Relaxed crystal structures

Sr3O(OH)4 (P-3m1), relaxed in r2SCAN+rVV10:
{"group": "P-3m1", "cell": {"a": 3.771, "c": 13.155}, "sites": [["Sr", "1a", 0, 0, 0], ["Sr", "2d", "1/3", "2/3", 0.3889], ["O", "1b", 0, 0, 0.5], ["O", "2d", "1/3", "2/3", 0.0927], ["O", "2d", "1/3", "2/3", 0.7048], ["H", "2d", "1/3", "2/3", 0.1657], ["H", "2d", "1/3", "2/3", 0.7781]]}

SrB2O3(OH)2 (P31m), relaxed in r2SCAN+rVV10:
{"group": "P31m", "cell": {"a": 4.551, "c": 4.504}, "sites": [["Sr", "1a", 0, 0, 0], ["B", "2b", "1/3", "2/3", 0.5549], ["O", "3c", 0.396, 0, 0.4445], ["O", "2b", "1/3", "2/3", 0.8798], ["H", "2b", "1/3", "2/3", 0.0921]]}

SrB2O3(OH)2 (Cm), relaxed in r2SCAN+rVV10:
{"group": "Cm", "cell": {"a": 4.741, "b": 8.24, "c": 5.482, "beta": 112.35}, "sites": [["Sr", "2a", 0, 0, 0], ["H", "4b", 0.0988, 0.2711, 0.6423], ["B", "4b", 0.1319, 0.3319, 0.3032], ["O", "2a", 0.5906, 0, 0.2028], ["O", "4b", 0.2586, 0.3226, 0.5957], ["O", "4b", 0.3352, 0.2508, 0.1933]]}

SrB2O3F2 (P31m), no spin, relaxed in r2SCAN+rVV10:
{"group": "P31m", "cell": {"a": 4.442, "c": 4.526}, "sites": [["Sr", "1a", 0, 0, 0], ["B", "2b", "1/3", "2/3", 0.4942], ["O", "3c", 0.3819, 0, 0.5788], ["F", "2b", "1/3", "2/3", 0.154]]}

SrB2O3(OH)2 (P21/c), relaxed in r2SCAN+rVV10:
{"group": "P2_1/c", "cell": {"a": 5.15, "b": 7.258, "c": 9.349, "beta": 92.8}, "sites": [["Sr", "4e", 1.0172, 0.1143, 0.3117], ["B", "4e", 0.4856, 0.2526, 0.0925], ["B", "4e", 0.5513, 0.3975, 0.3492], ["O", "4e", 0.2743, 0.3936, 0.0527], ["O", "4e", 0.6462, 0.2729, 0.467], ["O", "4e", 0.6489, 0.3287, 0.2128], ["O", "4e", 0.3406, 0.0855, 0.1268], ["O", "4e", 0.2617, 0.4084, 0.3466], ["H", "4e", 0.2286, 0.4379, 0.447], ["H", "4e", 0.355, 0.5155, 1.0514]]}

SrB2O3(OH)2 (P21), relaxed in r2SCAN+rVV10:
{"group": "P2_1", "cell": {"a": 4.382, "b": 4.225, "c": 9.477, "beta": 95.95}, "sites": [["Sr", "2a", 0.8037, 0.55, 0.2966], ["B", "2a", 0.2061, 1.0489, 0.1429], ["B", "2a", 0.6747, 1.0703, -0.0034], ["O", "2a", 0.8814, 0.12, 0.1215], ["O", "2a", 0.2604, 0.7109, 0.1336], ["O", "2a", 0.3712, 0.2128, 0.0292], ["O", "2a", 0.3269, 0.1672, 0.2813], ["O", "2a", 0.2398, 0.763, 0.4733], ["H", "2a", 0.3014, 1.005, 0.3576], ["H", "2a", 0.3695, 0.5777, 0.4867]]}

SrB2O3(OH)2 (P21), no spin, relaxed in r2SCAN+rVV10:
{"group": "P2_1", "cell": {"a": 4.412, "b": 4.158, "c": 9.437, "beta": 84.49}, "sites": [["Sr", "2a", 0.6024, 0.55, 0.3039], ["B", "2a", 0.1408, -0.0073, 0.141], ["B", "2a", 0.6786, 0.014, 1.0012], ["O", "2a", 0.8254, 0.0724, 0.1285], ["O", "2a", 0.1897, 0.6498, 0.128], ["O", "2a", 0.3576, 0.1541, 0.0262], ["O", "2a", 0.2326, 0.0889, 0.2793], ["O", "2a", 0.774, 0.0304, 0.4692], ["H", "2a", 0.0534, 0.0675, 0.3519], ["H", "2a", 0.9121, -0.1235, 0.5067]]}

SrB2O3(OH)2 (P212121), no spin, relaxed in r2SCAN+rVV10:
{"group": "P2_12_12_1", "cell": {"a": 4.352, "b": 4.223, "c": 18.776}, "sites": [["Sr", "4a", 0.7414, 0.3292, 0.4033], ["B", "4a", 0.1735, 0.8418, 0.3211], ["B", "4a", 0.675, 0.8635, 0.2481], ["O", "4a", 0.8529, 0.9159, 0.3109], ["O", "4a", 0.2297, 0.5038, 0.3175], ["O", "4a", 0.3628, 0.0053, 0.264], ["O", "4a", 0.2647, -0.0364, 0.3906], ["O", "4a", 0.2835, 0.5408, 0.4915], ["H", "4a", 0.2643, 0.7915, 0.4269], ["H", "4a", 0.456, 0.6791, 0.5039]]}

SrB2O3(OH)2 (P21), relaxed in r2SCAN+rVV10:
{"group": "P2_1", "cell": {"a": 4.412, "b": 4.159, "c": 9.438, "beta": 84.48}, "sites": [["Sr", "2a", 0.6023, 0.55, 0.3039], ["B", "2a", 0.1408, -0.0072, 0.141], ["B", "2a", 0.6786, 0.0141, 0.0012], ["O", "2a", 0.8253, 0.0724, 0.1285], ["O", "2a", 0.1896, 0.6498, 0.128], ["O", "2a", 0.3576, 0.1542, 0.0262], ["O", "2a", 0.2325, 0.0889, 0.2792], ["O", "2a", 0.774, 0.0302, 0.4692], ["H", "2a", 0.0533, 0.0674, 0.352], ["H", "2a", 0.9122, -0.1236, 0.5067]]}

SrB2O3(OH)2 (P21), relaxed in optB86b-vdW:
{"group": "P2_1", "cell": {"a": 4.433, "b": 4.182, "c": 9.52, "beta": 84.18}, "sites": [["Sr", "2a", 0.5957, 0.55, 0.3027], ["B", "2a", 0.1391, -0.0079, 0.1407], ["B", "2a", 0.6787, 0.0136, 0.0014], ["O", "2a", 0.823, 0.0724, 0.1289], ["O", "2a", 0.1875, 0.6483, 0.1277], ["O", "2a", 0.3567, 0.1528, 0.0256], ["O", "2a", 0.2308, 0.087, 0.2786], ["O", "2a", 0.7756, 0.0197, 0.4689], ["H", "2a", 0.0489, 0.0643, 0.3519], ["H", "2a", 0.9157, -0.1357, 0.5053]]}

SrB2O3(OH)2 (P21/c), relaxed in optB86b-vdW:
{"group": "P2_1/c", "cell": {"a": 5.17, "b": 7.275, "c": 9.417, "beta": 93.1}, "sites": [["Sr", "4e", 0.0196, 0.1134, 0.3112], ["B", "4e", 0.4841, 0.2535, 0.0927], ["B", "4e", 0.5504, 0.3965, 0.3498], ["O", "4e", 0.2721, 0.3948, 0.0534], ["O", "4e", 0.6454, 0.2705, 0.4674], ["O", "4e", 0.6488, 0.328, 0.2137], ["O", "4e", 0.3382, 0.0849, 0.1251], ["O", "4e", 0.2606, 0.4088, 0.3469], ["H", "4e", 0.229, 0.4371, 0.4486], ["H", "4e", 0.353, 0.5185, 0.0518]]}

SrB2O3(OH)2 (P2/c), relaxed in r2SCAN+rVV10:
{"group": "P2/c", "cell": {"a": 6.815, "b": 6.865, "c": 11.412, "beta": 90.34}, "sites": [["Sr", "2e", 0, 0.1115, 0.25], ["Sr", "4g", 0.3179, 0.2809, 0.5544], ["H", "4g", 0.1094, 0.3768, 0.1045], ["H", "4g", 0.3441, 0.0984, 0.1057], ["H", "4g", 0.3625, 0.0469, 0.8836], ["B", "2e", 0, 0.6387, 0.25], ["B", "2f", 0.5, 0.1789, 0.25], ["B", "4g", 0.1684, 0.2537, 0.9425], ["B", "4g", 0.3402, 0.4986, 0.3078], ["O", "2f", 0.5, 0.6033, 0.25], ["O", "4g", 0.0265, 0.2282, 0.8497], ["O", "4g", 0.0584, 0.2734, 0.0534], ["O", "4g", 0.1685, 0.4891, 0.7296], ["O", "4g", 0.2862, 0.0672, 0.9539], ["O", "4g", 0.3021, 0.4151, 0.925], ["O", "4g", 0.3672, 0.0424, 0.1831], ["O", "4g", 0.3904, 0.2942, 0.3328]]}
